Relaxed structures from a DFT study of Si(OEt)4 adsorbed on fluorinated monoclinic ZrO2(-111), with 18.0 F per nm²

They can include metastable forms and reference structures, such as a clean host or a free molecule. Learned potentials proposed many of the starting structures, and made any amorphous part.

A slab (C8F48H20O52SiZr36), relaxed in r2SCAN+rVV10 with the first 48 atoms held:
165
Lattice="11.9703 0 0 -4.9808 11.1149 0 0 0 35" pbc="T T F"
F 9.416 1.998 5.005
F 3.769 5.708 5.004
F -1.879 9.416 5
F 6.556 1.361 5.582
F 0.907 5.067 5.582
F 7.224 8.771 5.582
F 2.499 2.95 5.812
F 8.819 6.657 5.812
F 3.168 10.36 5.813
F -0.054 2.424 5.918
F 6.268 6.127 5.92
F 0.618 9.832 5.919
F 1.662 0.015 6.116
F 7.983 3.722 6.116
F 2.332 7.427 6.116
F 10.669 0.321 6.457
F 5.018 4.027 6.457
F -0.633 7.733 6.457
Zr 9.733 2.516 6.792
Zr 4.082 6.221 6.792
Zr -1.568 9.925 6.79
O 4.276 0.652 6.855
O -1.375 4.358 6.854
O 4.945 8.062 6.856
Zr 6.382 0.217 7.083
Zr 0.731 3.923 7.081
Zr 7.05 7.628 7.082
Zr 3.832 2.529 7.253
Zr -1.818 6.235 7.253
Zr 4.502 9.94 7.253
F 8.421 0.907 7.529
F 2.77 4.612 7.528
F -2.88 8.319 7.529
Zr 0.495 0.382 7.725
Zr 6.815 4.087 7.724
Zr 1.165 7.793 7.724
F 1.828 2.098 7.913
F 8.149 5.802 7.914
F 2.499 9.507 7.915
O 5.924 2.207 7.965
O 0.273 5.912 7.965
O 6.593 9.617 7.966
O -0.662 2.122 8.224
O 5.658 5.827 8.225
O 0.008 9.533 8.225
O 8.57 3.279 8.473
O 2.92 6.984 8.473
O -2.73 10.69 8.473
O 3.849 2.985 9.207
O -1.792 6.636 9.2
O 4.519 10.381 9.195
O 6.642 0.25 9.504
O 7.338 7.656 9.5
O 1.014 3.942 9.563
O 0.232 0.281 9.835
O 6.545 4.005 9.843
O 0.896 7.694 9.847
Zr -0.063 5.71 10.146
Zr 6.226 9.434 10.126
Zr 5.523 2.042 10.151
O 4.239 0.456 10.305
Zr 6.037 6.078 10.328
O 4.923 7.883 10.26
Zr 0.38 9.782 10.336
Zr -0.281 2.342 10.356
O -1.388 4.153 10.409
O 9.669 1.743 10.524
Zr 8.605 3.555 10.541
Zr 2.968 7.248 10.548
Zr -2.69 10.952 10.531
O 4.088 5.449 10.568
O -1.582 9.141 10.572
Zr 8.413 0.173 10.711
Zr -2.867 7.563 10.718
Zr 2.807 3.867 10.812
O 1.844 1.894 11.022
O 8.095 5.622 11.041
O 2.419 9.349 11.021
O 7.28 1.964 11.358
O 1.713 5.671 11.401
O -4.005 9.358 11.385
O 4.484 2.903 11.742
O -1.161 6.631 11.66
O 5.187 10.382 11.683
O -0.325 2.15 12.357
O 6.06 6.415 12.4
O 0.438 10.14 12.424
O 3.43 7.667 12.602
O 8.686 3.737 12.723
O -2.402 11.073 12.682
O 8.082 0.039 12.919
O -3.223 7.374 12.856
O 2.312 3.62 12.979
F 0.853 7.519 13.031
Zr 1.393 1.754 13.117
Zr 2.164 9.232 13.136
Zr 7.758 5.54 13.166
F 6.345 3.853 13.345
F -0.073 4.999 13.301
F -4.774 11.029 13.475
Zr 7.821 2.105 13.56
Zr -1.185 6.869 13.632
F 6.191 8.809 13.619
Zr -3.5 9.301 13.634
Zr 5.102 10.783 13.648
F 5.683 1.404 13.737
Zr 4.357 3.358 13.798
O 3.943 5.313 13.843
Zr 1.834 5.603 13.855
O -1.447 8.839 13.957
Zr 4.842 7.114 14.096
Zr -0.716 10.775 14.156
O 9.649 1.49 14.32
F 3.262 1.688 14.379
F 9.377 5.702 14.549
F 3.88 9.359 14.501
F 6.604 6.002 14.783
F 1.109 9.717 14.799
F 2.658 7.205 14.885
F 0.569 1.995 15.03
F 0.165 6.546 15.135
F -2.736 10.647 15.065
F 8.051 8.385 15.275
F 7.461 2.633 15.352
F 1.846 4.495 15.422
F 4.861 3.385 15.642
F 5.889 10.869 15.601
F 10.26 3.645 15.735
F 5.033 7.562 15.943
F 4.59 0.124 15.979
Zr 10.733 1.853 16.182
H -0.196 4.986 16.891
H -4.122 10.177 16.871
H 2.92 1.417 17.165
F 9.332 1.431 17.405
H 3.064 3.165 17.415
O 0.13 0.793 17.708
H 5.257 2.055 17.725
O -0.127 3.124 17.727
C 3.14 2.192 17.904
C -0.21 4.579 17.896
H 5.574 9.707 17.856
C -4.404 10.515 17.862
H 1.888 4.917 18.248
H -1.18 4.784 18.35
C 4.503 1.988 18.508
H 6.818 8.62 18.454
C 6.482 9.659 18.457
H -3.507 10.543 18.487
Si 0.577 2.011 18.744
C 0.928 5.113 18.724
H 0.809 6.195 18.804
H 4.573 1.005 18.976
O 2.148 2.132 18.967
H 4.703 2.753 19.26
H 9.541 3.249 19.427
H 6.256 9.947 19.485
H 0.936 4.7 19.736
H 10.116 0.883 19.788
O -0.098 1.925 20.193
C 9.635 2.873 20.446
C 10.493 1.631 20.49
H 8.629 2.635 20.797
H 10.05 3.653 21.085
H 10.498 1.195 21.49

A slab (C8F48H20O52SiZr36), relaxed in r2SCAN+rVV10 with the first 48 atoms held:
165
Lattice="11.9703 0 0 -4.9808 11.1149 0 0 0 35" pbc="T T F"
F 9.416 1.998 5.005
F 3.769 5.708 5.004
F -1.879 9.416 5
F 6.556 1.361 5.582
F 0.907 5.067 5.582
F 7.224 8.771 5.582
F 2.499 2.95 5.812
F 8.819 6.657 5.812
F 3.168 10.36 5.813
F -0.054 2.424 5.918
F 6.268 6.127 5.92
F 0.618 9.832 5.919
F 1.662 0.015 6.116
F 7.983 3.722 6.116
F 2.332 7.427 6.116
F 10.669 0.321 6.457
F 5.018 4.027 6.457
F -0.633 7.733 6.457
Zr 9.733 2.516 6.792
Zr 4.082 6.221 6.792
Zr -1.568 9.925 6.79
O 4.276 0.652 6.855
O -1.375 4.358 6.854
O 4.945 8.062 6.856
Zr 6.382 0.217 7.083
Zr 0.731 3.923 7.081
Zr 7.05 7.628 7.082
Zr 3.832 2.529 7.253
Zr -1.818 6.235 7.253
Zr 4.502 9.94 7.253
F 8.421 0.907 7.529
F 2.77 4.612 7.528
F -2.88 8.319 7.529
Zr 0.495 0.382 7.725
Zr 6.815 4.087 7.724
Zr 1.165 7.793 7.724
F 1.828 2.098 7.913
F 8.149 5.802 7.914
F 2.499 9.507 7.915
O 5.924 2.207 7.965
O 0.273 5.912 7.965
O 6.593 9.617 7.966
O -0.662 2.122 8.224
O 5.658 5.827 8.225
O 0.008 9.533 8.225
O 8.57 3.279 8.473
O 2.92 6.984 8.473
O -2.73 10.69 8.473
O 3.85 2.977 9.218
O -1.79 6.653 9.198
O 4.519 10.364 9.197
O 6.642 0.256 9.507
O 7.334 7.663 9.495
O 1.021 3.944 9.56
O 0.235 0.284 9.837
O 0.89 7.689 9.845
O 6.545 3.997 9.851
Zr -0.065 5.714 10.145
Zr 6.229 9.431 10.122
Zr 5.522 2.045 10.158
O 4.243 0.461 10.328
Zr -0.275 2.353 10.328
Zr 6.034 6.076 10.326
O 4.926 7.879 10.286
Zr 0.377 9.779 10.343
O -1.395 4.164 10.372
O 9.666 1.743 10.515
Zr 8.61 3.561 10.549
Zr -2.689 10.952 10.538
O 4.082 5.446 10.559
Zr 2.961 7.243 10.554
O -1.584 9.144 10.583
Zr 8.416 0.166 10.704
Zr -2.873 7.561 10.723
Zr 2.806 3.869 10.826
O 1.877 1.883 11.026
O 8.086 5.65 11.025
O 2.404 9.332 11.023
O 7.265 1.938 11.398
O 1.708 5.666 11.401
O -4.014 9.357 11.398
O -1.175 6.622 11.666
O 5.205 10.381 11.686
O 4.516 2.945 11.782
O -0.267 2.283 12.304
O 6.028 6.345 12.417
O 0.415 10.127 12.438
O 3.421 7.654 12.616
O 8.611 3.754 12.652
O -2.432 11.072 12.707
O -3.24 7.369 12.875
O 3.079 11.105 12.856
O 2.308 3.623 12.99
F 0.839 7.499 13.024
Zr 1.37 1.767 13.12
Zr 7.751 5.522 13.166
Zr 2.133 9.215 13.153
F -0.084 4.989 13.312
Zr 7.741 2.04 13.549
F 6.382 3.784 13.568
Zr -1.192 6.87 13.636
F 6.153 8.82 13.63
Zr -3.529 9.305 13.645
Zr 5.037 10.782 13.631
F -4.823 11.056 13.554
F 5.61 1.388 13.725
O 9.772 1.649 13.798
Zr 4.329 3.338 13.834
O 3.941 5.291 13.922
Zr 1.811 5.582 13.901
O -1.481 8.832 13.978
Zr 4.827 7.102 14.107
Zr -0.746 10.758 14.189
F 3.19 1.707 14.437
F 9.402 5.662 14.541
F 3.844 9.35 14.517
F 6.622 6.036 14.801
F 1.035 9.644 14.812
F 0.296 2.122 14.926
F 2.637 7.199 14.896
F 0.17 6.541 15.134
F -2.756 10.642 15.093
F 7.79 0.911 15.24
F 8.462 3.263 15.219
F 7.997 8.416 15.289
F 1.863 4.448 15.447
F 10.553 0.133 15.638
Zr 10.281 2.289 15.689
F 4.979 3.247 15.653
F 4.577 0.147 16
F -1.058 4.05 16.029
F 5.001 7.551 15.96
H 1.175 0.719 16.903
H 7.237 1.875 17.112
H 1.462 2.437 17.225
H 7.568 4.363 17.268
C 0.988 1.531 17.603
O -0.46 1.77 17.555
O 9.2 2.214 17.623
H 4.016 10.602 17.67
C 7.759 2.333 17.948
H -2.064 5.4 17.91
H 5.694 10.09 17.924
C 7.365 3.768 18.158
H 0.114 4.26 18.246
H 6.289 3.802 18.334
H -0.831 6.537 18.443
H 4.368 9.037 18.389
C 4.69 10.079 18.351
C -1.423 5.672 18.748
H 7.606 1.723 18.841
Si 10.419 2.057 18.765
H 2.52 1.001 18.961
C 1.444 1.179 18.994
H 7.877 4.207 19.015
C -0.494 4.54 19.11
H 0.961 0.271 19.355
O -1.23 3.387 19.589
H -2.043 5.956 19.6
H 1.256 1.988 19.703
C 4.663 10.667 19.74
O 10.122 0.91 19.825
H 0.172 4.822 19.927
H 3.649 10.669 20.148
H 5.294 10.092 20.419

A slab (C8F48H20O52SiZr36), relaxed in r2SCAN+rVV10 with the first 48 atoms held:
165
Lattice="11.9703 0 0 -4.9808 11.1149 0 0 0 35" pbc="T T F"
F 9.416 1.998 5.005
F 3.769 5.708 5.004
F -1.879 9.416 5
F 6.556 1.361 5.582
F 0.907 5.067 5.582
F 7.224 8.771 5.582
F 2.499 2.95 5.812
F 8.819 6.657 5.812
F 3.168 10.36 5.813
F -0.054 2.424 5.918
F 6.268 6.127 5.92
F 0.618 9.832 5.919
F 1.662 0.015 6.116
F 7.983 3.722 6.116
F 2.332 7.427 6.116
F 10.669 0.321 6.457
F 5.018 4.027 6.457
F -0.633 7.733 6.457
Zr 9.733 2.516 6.792
Zr 4.082 6.221 6.792
Zr -1.568 9.925 6.79
O 4.276 0.652 6.855
O -1.375 4.358 6.854
O 4.945 8.062 6.856
Zr 6.382 0.217 7.083
Zr 0.731 3.923 7.081
Zr 7.05 7.628 7.082
Zr 3.832 2.529 7.253
Zr -1.818 6.235 7.253
Zr 4.502 9.94 7.253
F 8.421 0.907 7.529
F 2.77 4.612 7.528
F -2.88 8.319 7.529
Zr 0.495 0.382 7.725
Zr 6.815 4.087 7.724
Zr 1.165 7.793 7.724
F 1.828 2.098 7.913
F 8.149 5.802 7.914
F 2.499 9.507 7.915
O 5.924 2.207 7.965
O 0.273 5.912 7.965
O 6.593 9.617 7.966
O -0.662 2.122 8.224
O 5.658 5.827 8.225
O 0.008 9.533 8.225
O 8.57 3.279 8.473
O 2.92 6.984 8.473
O -2.73 10.69 8.473
O 3.854 2.959 9.201
O -1.797 6.676 9.189
O 4.517 10.366 9.228
O 1.004 3.948 9.507
O 7.318 7.661 9.524
O 6.675 0.247 9.554
O 0.221 0.291 9.845
O 6.55 3.984 9.841
O 0.896 7.706 9.84
Zr -0.091 5.722 10.118
Zr 5.546 2.029 10.156
Zr 6.214 9.446 10.176
O 4.248 0.467 10.304
Zr -0.283 2.368 10.327
O -1.409 4.167 10.293
Zr 6.037 6.067 10.316
O 4.926 7.872 10.349
Zr 0.4 9.787 10.345
Zr 8.617 3.532 10.525
O 4.066 5.446 10.521
Zr 2.95 7.238 10.536
Zr -2.69 10.949 10.539
O 9.713 1.729 10.556
O -1.567 9.15 10.572
Zr -2.875 7.594 10.733
Zr 8.454 0.15 10.809
Zr 2.796 3.886 10.756
O 1.785 1.917 11.008
O 8.101 5.602 11.018
O 2.463 9.306 11.062
O 7.326 1.952 11.423
O 1.66 5.657 11.357
O -3.971 9.384 11.372
O 4.509 2.97 11.702
O -1.194 6.614 11.661
O 5.159 10.345 11.787
O -0.274 2.639 12.377
O 6.035 6.226 12.388
O 0.466 10.131 12.398
O 3.286 7.409 12.632
O 2.631 0.088 12.656
O 8.951 3.748 12.668
O 2.388 3.712 12.903
O -3.265 7.385 12.862
F 0.79 7.543 12.911
O 3.083 11.072 13.01
F 0.168 0.122 13.065
Zr 1.49 1.843 13.084
Zr 7.821 5.513 13.113
Zr 2.166 9.191 13.154
F 6.496 3.757 13.281
F -0.114 4.996 13.344
F 6.304 8.62 13.352
F 5.53 1.401 13.484
Zr -1.196 7.069 13.604
Zr 7.723 1.971 13.656
Zr 4.415 3.39 13.734
Zr 1.922 5.737 13.754
Zr -3.647 9.371 13.778
Zr 5.215 10.747 13.826
O -1.537 8.975 13.862
O 9.779 1.533 13.971
O 3.992 5.308 14.027
Zr 4.923 7.073 14.048
Zr -0.734 10.843 14.104
Zr -1.393 3.412 14.159
F 4.048 9.121 14.275
F 3.21 1.839 14.42
F -2.394 5.568 14.395
F 0.415 2.359 14.725
F 6.717 5.984 14.743
F 0.976 9.608 14.746
F 2.576 7.318 14.902
F 8.521 3.386 15.018
F 0.129 6.689 15.049
F -2.79 10.771 15.016
F 6.706 10.182 15.094
F 7.229 1.14 15.288
F 1.798 4.627 15.299
F -3.628 8.153 15.261
F 5.272 3.216 15.441
F 4.57 0.193 15.913
F -1 4.152 15.857
F 5.12 7.488 15.891
H 2.801 9.516 15.989
O 4.399 10.763 16.333
H 1.987 1.562 16.575
O 11.175 1.45 16.811
C 3.185 10.078 16.825
H 2.453 10.844 17.075
H 7.972 2.047 17.269
H 0.246 3.141 17.314
Si 10.229 0.379 17.576
C 1.55 1.441 17.562
C 0.199 2.107 17.649
H 1.484 0.376 17.782
H 4.233 8.441 17.773
H 9.729 3.67 17.968
C 3.414 9.126 17.977
H 2.499 8.54 18.091
H 2.227 1.906 18.283
C 8.277 2.114 18.317
H 8.126 4.246 18.424
O 6.149 10.437 18.392
O 9.204 1.058 18.63
C 8.872 3.471 18.611
H -0.165 2.111 18.685
H 7.391 1.933 18.931
H 3.589 9.649 18.916
H 9.187 3.537 19.654
H 5.86 9.003 19.815
C 6.105 10.068 19.769
H -3.735 9.792 19.895
H 5.311 10.623 20.277
H 0.694 0.283 20.393
C -4.525 10.333 20.415
H 7.429 10.007 21.457

A slab (F48O48Zr36), relaxed in r2SCAN+rVV10 with the first 48 atoms held:
132
Lattice="11.9703 0 0 -4.9808 11.1149 0 0 0 28" pbc="T T F"
F 9.416 1.998 5.005
F 3.769 5.708 5.004
F -1.879 9.416 5
F 6.556 1.361 5.582
F 0.907 5.067 5.582
F 7.224 8.771 5.582
F 2.499 2.95 5.812
F 8.819 6.657 5.812
F 3.168 10.36 5.813
F -0.054 2.424 5.918
F 6.268 6.127 5.92
F 0.618 9.832 5.919
F 1.662 0.015 6.116
F 7.983 3.722 6.116
F 2.332 7.427 6.116
F 10.669 0.321 6.457
F 5.018 4.027 6.457
F -0.633 7.733 6.457
Zr 9.733 2.516 6.792
Zr 4.082 6.221 6.792
Zr -1.568 9.925 6.79
O 4.276 0.652 6.855
O -1.375 4.358 6.854
O 4.945 8.062 6.856
Zr 6.382 0.217 7.083
Zr 0.731 3.923 7.081
Zr 7.05 7.628 7.082
Zr 3.832 2.529 7.253
Zr -1.818 6.235 7.253
Zr 4.502 9.94 7.253
F 8.421 0.907 7.529
F 2.77 4.612 7.528
F -2.88 8.319 7.529
Zr 0.495 0.382 7.725
Zr 6.815 4.087 7.724
Zr 1.165 7.793 7.724
F 1.828 2.098 7.913
F 8.149 5.802 7.914
F 2.499 9.507 7.915
O 5.924 2.207 7.965
O 0.273 5.912 7.965
O 6.593 9.617 7.966
O -0.662 2.122 8.224
O 5.658 5.827 8.225
O 0.008 9.533 8.225
O 8.57 3.279 8.473
O 2.92 6.984 8.473
O -2.73 10.69 8.473
O 3.848 2.976 9.222
O -1.789 6.646 9.197
O 4.519 10.378 9.196
O 6.645 0.26 9.512
O 7.339 7.659 9.49
O 1.021 3.939 9.572
O 0.232 0.284 9.839
O 6.549 3.997 9.843
O 0.892 7.691 9.848
Zr 6.232 9.427 10.12
Zr 5.51 2.045 10.154
Zr -0.057 5.715 10.15
O 4.239 0.461 10.318
Zr 6.032 6.076 10.317
O 4.926 7.879 10.254
Zr 0.376 9.783 10.347
Zr -0.27 2.344 10.35
O -1.39 4.157 10.38
O 9.665 1.741 10.533
Zr 8.622 3.565 10.521
Zr -2.695 10.954 10.546
O 4.083 5.441 10.556
Zr 2.966 7.242 10.556
O -1.582 9.143 10.582
Zr 8.417 0.15 10.71
Zr -2.867 7.566 10.718
Zr 2.806 3.866 10.842
O 1.866 1.886 11.038
O 8.09 5.637 11.022
O 2.404 9.344 11.023
O 7.278 1.952 11.381
O 1.715 5.665 11.398
O -4.016 9.353 11.387
O -1.179 6.617 11.664
O 5.182 10.365 11.681
O 4.534 2.93 11.791
O -0.282 2.236 12.336
O 6.023 6.356 12.393
O 0.424 10.145 12.438
O 3.457 7.694 12.586
O 8.639 3.746 12.676
O -2.43 11.07 12.693
O 8.041 0.003 12.929
O -3.238 7.371 12.863
O 2.306 3.608 12.997
F 0.829 7.5 13.005
Zr 7.735 5.556 13.145
Zr 1.377 1.751 13.15
Zr 2.132 9.193 13.155
F -0.092 4.974 13.287
Zr 7.783 2.09 13.452
F -4.811 11.034 13.517
F 6.405 3.816 13.572
Zr -1.198 6.854 13.64
F 6.166 8.799 13.629
Zr 5.067 10.742 13.639
Zr -3.516 9.301 13.66
F 5.755 1.405 13.836
O 9.702 1.575 13.903
Zr 4.348 3.359 13.854
O 3.92 5.304 13.892
Zr 1.789 5.551 13.933
O -1.464 8.82 13.97
Zr 4.814 7.106 14.114
Zr -0.734 10.748 14.2
F 3.258 1.682 14.387
F 9.38 5.621 14.507
F 3.843 9.354 14.529
F 6.62 6.071 14.774
F 2.609 7.23 14.833
F 1.074 9.672 14.818
F 0.353 2.054 15.002
F 0.172 6.514 15.119
F -2.739 10.645 15.072
F 8.031 8.383 15.276
F 8.239 2.698 15.444
F 1.869 4.414 15.448
F 10.632 0.04 15.61
F 4.958 3.309 15.655
Zr 10.357 2.227 15.805
F 4.607 0.151 15.982
F -1.144 4.045 15.976
F 4.957 7.525 15.954
F 9.982 1.758 17.584
